Relaxed structures: In0.25Ga0.75As0.0625Sb0.9375/AlAs0.25Sb0.75 on GaSb(001)

Each layer is strained to the substrate's lattice, and an alloy is one quasirandom cell.

A superlattice of the two layers (Al24As8Ga18In6Sb40), relaxed in r2SCAN:
96
Lattice="8.6394 0 0 0 8.6394 0 0 0 36.6833" pbc="T T T"
In 0.035 4.234 0.702
Ga 4.292 4.326 0.764
In 8.552 0.07 0.858
Ga 4.407 0.005 0.954
Sb 6.399 4.307 2.324
As 6.407 0.024 2.43
Sb 2.246 4.311 2.398
Sb 2.225 0.012 2.456
Ga 6.424 2.1 3.844
Ga 6.453 6.55 3.782
Ga 2.18 6.462 3.929
Ga 2.202 2.181 3.955
Sb 8.592 6.413 5.342
Sb 8.609 2.231 5.369
Sb 4.364 6.488 5.421
Sb 4.342 2.149 5.492
Ga 4.355 4.343 6.974
Ga 8.592 4.335 6.976
Ga 4.349 8.613 6.991
In 8.614 8.628 7.019
Sb 2.171 4.399 8.475
Sb 6.456 4.322 8.57
Sb 2.273 8.55 8.574
Sb 6.369 0.001 8.662
Ga 6.403 2.186 10.146
Ga 6.438 6.456 10.14
In 2.216 2.173 10.174
Ga 2.238 6.458 10.151
Sb 0.003 6.492 11.57
Sb 8.521 2.143 11.672
Sb 4.357 6.461 11.786
Sb 4.423 2.165 11.886
In 8.608 4.351 13.327
Ga 4.368 4.34 13.373
Ga 4.433 8.608 13.392
In 8.526 8.603 13.387
Sb 2.246 4.325 14.924
Sb 2.252 8.626 14.896
As 6.38 8.609 14.948
Sb 6.404 4.344 15.026
Ga 6.438 2.023 16.389
Ga 2.193 2.146 16.41
Ga 2.206 6.487 16.438
Ga 6.425 6.612 16.448
Sb 0.003 2.107 17.893
Sb 0.01 6.532 17.91
Sb 4.309 2.11 17.98
Sb 4.301 6.527 18.045
Al 8.62 4.32 19.379
Al 0.112 0.002 19.531
Al 4.332 4.292 19.486
Al 4.194 0.029 19.627
As 2.117 0.025 21.032
Sb 6.507 0.018 20.999
Sb 2.119 4.306 20.966
Sb 6.516 4.3 20.999
Al 2.138 6.576 22.417
Al 2.048 2.078 22.48
Al 6.491 6.484 22.51
Al 6.601 2.153 22.569
Sb 4.304 2.15 23.942
As 0.025 2.145 23.97
Sb 0.019 6.49 24.029
Sb 4.293 6.493 24.003
Al 0.003 0.132 25.447
Al 0.015 4.184 25.43
Al 4.318 0.035 25.531
Al 4.306 4.288 25.512
Sb 2.137 0.065 27.033
Sb 6.504 0.064 27.036
Sb 2.137 4.255 27.03
Sb 6.502 4.26 27.033
Al 2.137 6.478 28.468
Al 6.503 6.492 28.5
Al 6.486 2.149 28.692
Al 2.154 2.162 28.67
As 0.022 2.148 30.032
As 4.298 2.146 29.998
Sb 0.021 6.491 30.046
Sb 4.3 6.493 30.01
Al 0.021 4.204 31.441
Al 4.303 4.189 31.41
Al 0.099 0.116 31.492
Al 4.217 0.133 31.468
As 2.168 0.077 32.915
Sb 6.468 0.064 32.916
Sb 6.469 4.255 32.945
Sb 2.176 4.278 32.998
Al 2.202 6.638 34.321
Al 6.44 6.493 34.379
Al 2.099 2.033 34.479
Al 6.561 2.142 34.553
As 0.022 2.097 35.846
Sb 0.012 6.528 35.804
Sb 4.318 2.105 36.022
Sb 4.314 6.544 35.985
